Relaxed structures from a DFT study of F at the asymmetric 52.2° grain boundary (3 -4 0)/(2 -11 10) (Σ75) in bcc W

They can include metastable forms and reference structures, such as a clean host or a free molecule. Learned potentials proposed many of the starting structures, and made any amorphous part.

The guest in the perfect crystal (1 F and 144 W atoms), relaxed in r2SCAN:
145
Lattice="14.4354 0 0 -3.3045 14.0521 0 -6.0872 -6.6128 11.296" pbc="T T T"
W 5.57 7.03 0.001
W 8.348 10.534 0.001
W -0.379 3.362 0.231
W 2.442 6.656 0.315
W 5.22 10.16 0.313
W 7.997 13.668 0.308
W 10.954 2.762 0.622
W -0.697 6.316 0.629
W 2.092 9.783 0.629
W 4.872 13.293 0.626
F -0.084 1.5 0.943
W 7.837 2.379 0.938
W 10.609 5.897 0.943
W -1.041 9.411 0.945
W 1.75 12.914 0.94
W 4.746 2.006 1.253
W 7.483 5.514 1.254
W 10.263 9.023 1.257
W -1.381 12.533 1.261
W 4.358 5.138 1.568
W 7.133 8.645 1.569
W 9.912 12.15 1.575
W 1.799 1.638 1.65
W 1.226 4.762 1.888
W 4.006 8.268 1.882
W 6.781 11.774 1.882
W 12.667 1.204 2.01
W 9.7 0.855 2.203
W -1.916 4.381 2.204
W 0.875 7.893 2.198
W 3.657 11.399 2.196
W 6.608 0.48 2.513
W 9.39 4 2.51
W -2.258 7.511 2.511
W 0.528 11.023 2.513
W 3.516 0.094 2.845
W 6.27 3.621 2.826
W 9.046 7.132 2.826
W -2.605 10.635 2.824
W 5.92 6.753 3.135
W 8.697 10.264 3.141
W 0.359 -0.3 3.185
W 3.167 3.251 3.16
W 11.629 -0.671 3.48
W 0.006 2.875 3.501
W 2.789 6.372 3.451
W 5.568 9.883 3.45
W 8.525 -1.036 3.768
W 11.28 2.486 3.794
W -0.345 6.002 3.766
W 2.439 9.503 3.764
W 5.404 -1.421 4.086
W 8.178 2.104 4.083
W -3.475 5.615 4.08
W -0.693 9.129 4.08
W 2.265 -1.795 4.401
W 5.063 1.723 4.404
W 7.833 5.239 4.391
W -3.824 8.749 4.395
W -0.867 -2.174 4.715
W 1.92 1.343 4.732
W 4.708 4.866 4.713
W 7.483 8.367 4.704
W 10.433 -2.559 5.029
W -1.214 0.963 5.046
W 1.569 4.482 5.025
W 4.351 7.993 5.014
W 7.305 -2.928 5.329
W 10.08 0.585 5.347
W -1.563 4.103 5.341
W 1.22 7.612 5.332
W 4.176 -3.308 5.648
W 6.962 0.206 5.65
W -1.911 7.235 5.648
W -4.697 3.728 5.659
W 3.833 -0.174 5.964
W 6.615 3.342 5.961
W -5.039 6.859 5.961
W -2.259 10.367 5.963
W 0.698 -0.549 6.286
W 3.484 2.962 6.277
W 6.268 6.474 6.27
W -5.388 9.987 6.277
W -2.433 -0.932 6.595
W 0.35 2.582 6.598
W 3.132 6.095 6.584
W 5.915 9.608 6.581
W 8.872 -1.306 6.902
W -2.782 2.208 6.908
W 0.001 5.719 6.903
W 2.788 9.231 6.892
W 5.739 -1.684 7.215
W 8.525 1.829 7.218
W -3.124 5.342 7.218
W -0.345 8.851 7.215
W 2.611 -2.067 7.531
W 5.393 1.45 7.529
W -6.249 4.957 7.521
W -3.473 8.473 7.53
W -0.518 -2.446 7.846
W 2.263 1.065 7.85
W 5.048 4.571 7.832
W -6.601 8.094 7.838
W 4.697 7.715 8.132
W -3.646 -2.822 8.154
W -0.864 0.69 8.165
W 1.908 4.194 8.15
W 7.653 -3.199 8.446
W -3.99 0.321 8.465
W -1.217 3.825 8.475
W 1.564 7.335 8.464
W 4.521 -3.581 8.778
W 7.305 -0.053 8.775
W -4.342 3.449 8.788
W -1.562 6.958 8.784
W 1.396 -3.96 9.099
W 4.167 -0.44 9.092
W 6.963 3.067 9.096
W -4.692 6.579 9.098
W -1.727 -4.337 9.413
W 1.043 -0.826 9.414
W 3.826 2.686 9.411
W 6.624 6.175 9.385
W -4.852 -4.711 9.678
W -2.085 -1.201 9.728
W 0.696 2.307 9.729
W 3.472 5.792 9.699
W 6.413 -5.096 9.995
W -5.21 -1.548 10.018
W -2.43 1.933 10.044
W 0.352 5.441 10.038
W 6.073 -1.931 10.334
W 3.3 -5.477 10.355
W -5.559 1.557 10.353
W -2.777 5.063 10.354
W 0.18 -5.854 10.668
W 2.961 -2.338 10.666
W 5.741 1.168 10.667
W -5.905 4.681 10.669
W -2.945 -6.237 10.975
W -0.166 -2.717 10.98
W 2.61 0.795 10.984
W 5.398 4.263 10.976
W 5.059 7.233 11.171
W -3.294 -3.092 11.29

The guest in the perfect crystal (1 F and 144 W atoms), relaxed in r2SCAN:
145
Lattice="14.4354 0 0 -3.3045 14.0521 0 -6.0872 -6.6128 11.296" pbc="T T T"
W 5.577 7.041 0.002
W 8.348 10.538 0.002
W 11.117 13.999 0
F 1.305 2.544 0.082
W -0.58 3.205 0.348
W 2.434 6.671 0.317
W 5.219 10.162 0.314
W 7.992 13.67 0.316
W 10.91 2.749 0.636
W -0.701 6.29 0.633
W 2.09 9.783 0.631
W 4.868 13.291 0.631
W 7.819 2.37 0.946
W 10.594 5.899 0.947
W -1.045 9.399 0.946
W 1.743 12.906 0.945
W 4.702 1.989 1.262
W 7.48 5.514 1.259
W 10.261 9.023 1.258
W -1.389 12.508 1.258
W 4.377 5.157 1.581
W 7.135 8.648 1.572
W 9.91 12.148 1.573
W 1.598 1.492 1.778
W 12.862 1.229 1.891
W 1.213 4.796 1.91
W 4.005 8.271 1.887
W 6.782 11.778 1.886
W 9.735 0.856 2.201
W -1.947 4.391 2.215
W 0.869 7.894 2.198
W 3.654 11.398 2.2
W 6.608 0.476 2.516
W 9.387 3.995 2.516
W -2.265 7.509 2.517
W 0.525 11.014 2.517
W 6.268 3.612 2.83
W 9.044 7.131 2.826
W -2.611 10.635 2.833
W 3.495 0.073 2.855
W 3.136 3.241 3.147
W 5.92 6.758 3.146
W 8.695 10.261 3.14
W 0.344 -0.308 3.171
W 5.565 9.887 3.445
W 11.655 -0.658 3.457
W -0.007 2.86 3.461
W 2.781 6.376 3.453
W 8.525 -1.036 3.767
W 11.299 2.475 3.772
W -0.351 5.995 3.772
W 2.436 9.502 3.768
W 5.401 -1.424 4.09
W 8.174 2.096 4.084
W -3.486 5.618 4.091
W -0.698 9.123 4.084
W 2.263 -1.81 4.409
W 5.047 1.718 4.401
W 7.826 5.23 4.394
W -3.826 8.745 4.395
W -0.876 -2.183 4.719
W 4.695 4.853 4.704
W 7.481 8.364 4.706
W 1.916 1.332 4.754
W 10.432 -2.551 5.021
W -1.221 0.962 5.028
W 1.564 4.472 5.03
W 4.346 7.986 5.02
W 7.305 -2.929 5.334
W 10.087 0.582 5.339
W -1.569 4.098 5.336
W 1.215 7.608 5.335
W 6.958 0.203 5.653
W -4.698 3.715 5.651
W -1.911 7.231 5.652
W 0.871 10.738 5.654
W 3.829 -0.18 5.966
W 6.61 3.336 5.963
W -5.036 6.844 5.957
W -2.261 10.359 5.968
W 0.696 -0.558 6.281
W 3.478 2.958 6.28
W 6.262 6.459 6.265
W -5.39 9.986 6.273
W 5.909 9.606 6.547
W -2.434 -0.931 6.594
W 0.347 2.582 6.593
W 3.122 6.084 6.582
W 8.87 -1.312 6.898
W -2.784 2.204 6.904
W -0.004 5.715 6.906
W 2.778 9.227 6.9
W 5.738 -1.69 7.223
W 8.523 1.822 7.219
W -3.129 5.334 7.223
W -0.349 8.846 7.218
W 2.607 -2.07 7.535
W 5.392 1.444 7.532
W -6.258 4.951 7.528
W -3.48 8.466 7.531
W -0.517 -2.449 7.848
W 5.042 4.573 7.841
W -6.6 8.069 7.814
W 2.264 1.068 7.854
W 4.685 7.687 8.128
W -3.649 -2.82 8.154
W -0.864 0.699 8.153
W 1.911 4.198 8.161
W 7.644 -3.201 8.468
W -4.001 0.316 8.471
W -1.219 3.826 8.474
W 1.565 7.33 8.47
W 4.514 -3.587 8.786
W 7.303 -0.065 8.786
W -4.347 3.442 8.787
W -1.565 6.954 8.787
W 1.393 -3.965 9.103
W 4.165 -0.441 9.095
W 6.957 3.058 9.1
W -4.693 6.569 9.1
W -1.733 -4.347 9.408
W 1.044 -0.823 9.413
W 3.825 2.686 9.414
W 6.61 6.171 9.411
W -4.883 -4.805 9.503
W -2.059 -1.177 9.718
W 0.698 2.311 9.728
W 3.474 5.811 9.727
W 6.427 -5.107 10.037
W -5.225 -1.535 10.028
W -2.431 1.935 10.041
W 0.346 5.44 10.043
W 3.303 -5.481 10.356
W 6.054 -1.943 10.352
W -5.566 1.557 10.359
W -2.782 5.061 10.358
W 0.181 -5.857 10.67
W 2.961 -2.341 10.669
W 5.734 1.173 10.669
W -5.914 4.672 10.669
W -2.932 -6.284 10.979
W -0.129 -2.714 10.982
W 2.607 0.797 10.984
W 5.393 4.295 10.984
W -3.095 -2.971 11.286

The guest in the perfect crystal (1 F and 143 W atoms), relaxed in r2SCAN:
144
Lattice="14.4354 0 0 -3.3045 14.0521 0 -6.0872 -6.6128 11.296" pbc="T T T"
W 2.762 3.509 0.003
W 5.561 7.027 0.003
W 8.348 10.545 0.003
W -0.373 3.142 0.318
W 2.428 6.651 0.316
W 5.213 10.162 0.316
W 8.038 13.679 0.311
W 10.958 2.753 0.629
W -0.702 6.268 0.631
W 2.077 9.787 0.63
W 4.877 13.297 0.63
W 7.823 2.377 0.943
W 10.602 5.89 0.945
W -1.05 9.394 0.944
W 1.733 12.919 0.942
W 4.689 1.996 1.255
W 7.474 5.511 1.259
W 10.254 9.016 1.26
W -1.429 12.502 1.29
W 1.525 1.645 1.61
W 4.34 5.129 1.569
W 7.127 8.649 1.57
W 9.925 12.165 1.567
W -1.55 1.238 1.879
W 1.211 4.765 1.888
W 3.996 8.267 1.882
W 6.78 11.783 1.884
W 9.736 0.861 2.196
W -1.92 4.385 2.203
W 0.864 7.893 2.2
W 3.648 11.401 2.2
W 6.605 0.483 2.512
W 9.391 3.994 2.509
W -2.268 7.511 2.516
W 0.507 11.028 2.509
W 3.457 0.103 2.825
W 6.256 3.619 2.828
W 9.036 7.131 2.829
W -2.613 10.647 2.826
W 3.115 3.231 3.134
W 5.908 6.752 3.137
W 8.701 10.274 3.135
W 0.323 -0.277 3.157
W 11.652 -0.652 3.449
W -0.004 2.86 3.453
W 2.777 6.37 3.452
W 5.566 9.888 3.451
W 8.518 -1.032 3.767
W -3.123 2.475 3.759
W -0.355 5.996 3.771
W 2.431 9.509 3.764
W 5.382 -1.408 4.077
W 8.177 2.101 4.079
W -3.485 5.612 4.084
W -0.703 9.129 4.084
W 2.256 -1.791 4.407
W 5.037 1.72 4.39
W 7.823 5.234 4.396
W -3.832 8.748 4.397
W -0.875 -2.173 4.722
W 1.909 1.344 4.72
W 4.691 4.855 4.707
W 7.473 8.371 4.71
W 10.434 -2.543 5.021
W -1.222 0.966 5.037
W 1.556 4.476 5.025
W 4.343 7.993 5.02
W 7.3 -2.922 5.334
W 10.087 0.586 5.333
W -1.571 4.1 5.339
W 1.212 7.611 5.335
W 4.168 -3.306 5.65
W 6.953 0.21 5.648
W 9.735 3.72 5.65
W -1.919 7.233 5.654
W 3.821 -0.171 5.962
W 6.602 3.342 5.963
W -5.051 6.856 5.969
W -2.268 10.365 5.966
W 0.692 -0.55 6.281
W 3.471 2.966 6.275
W 6.255 6.476 6.265
W -5.402 9.986 6.28
W -2.439 -0.928 6.593
W 0.34 2.587 6.595
W 3.124 6.097 6.58
W 5.906 9.612 6.578
W 8.863 -1.307 6.904
W -2.79 2.207 6.906
W -0.001 5.722 6.91
W 2.774 9.234 6.895
W 5.733 -1.687 7.216
W 8.517 1.829 7.217
W -3.136 5.34 7.219
W -0.349 8.85 7.223
W 2.604 -2.066 7.536
W 5.384 1.447 7.528
W 8.161 4.965 7.539
W -3.484 8.473 7.535
W -0.53 -2.445 7.849
W 2.254 1.071 7.848
W 5.04 4.583 7.847
W -6.628 8.093 7.853
W 4.671 7.715 8.147
W -3.667 -2.831 8.165
W -0.876 0.691 8.165
W 1.92 4.213 8.168
W 7.648 -3.203 8.474
W -4.005 0.311 8.473
W -1.218 3.827 8.476
W 1.567 7.338 8.477
W 4.53 -3.589 8.793
W 7.298 -0.068 8.786
W -4.354 3.448 8.792
W -1.569 6.958 8.79
W 1.391 -3.96 9.103
W 4.166 -0.451 9.099
W 6.952 3.058 9.099
W -4.704 6.581 9.105
W -1.745 -4.341 9.417
W 1.037 -0.826 9.418
W 3.82 2.677 9.412
W 6.565 6.169 9.381
W -4.916 -4.685 9.701
W -2.096 -1.208 9.732
W 0.693 2.313 9.733
W 3.491 5.828 9.734
W 6.453 -5.1 10.046
W -5.227 -1.572 10.044
W -2.44 1.93 10.043
W 0.344 5.446 10.046
W 3.305 -5.477 10.358
W 6.078 -1.953 10.355
W -5.571 1.554 10.357
W -2.788 5.064 10.359
W 0.181 -5.853 10.671
W 2.955 -2.345 10.672
W 5.733 1.175 10.67
W -5.935 4.688 10.673
W -2.896 -6.224 10.98
W -0.179 -2.72 10.986
W 2.603 0.79 10.984
W 5.367 4.292 10.985
F -5.056 -6.504 11.196
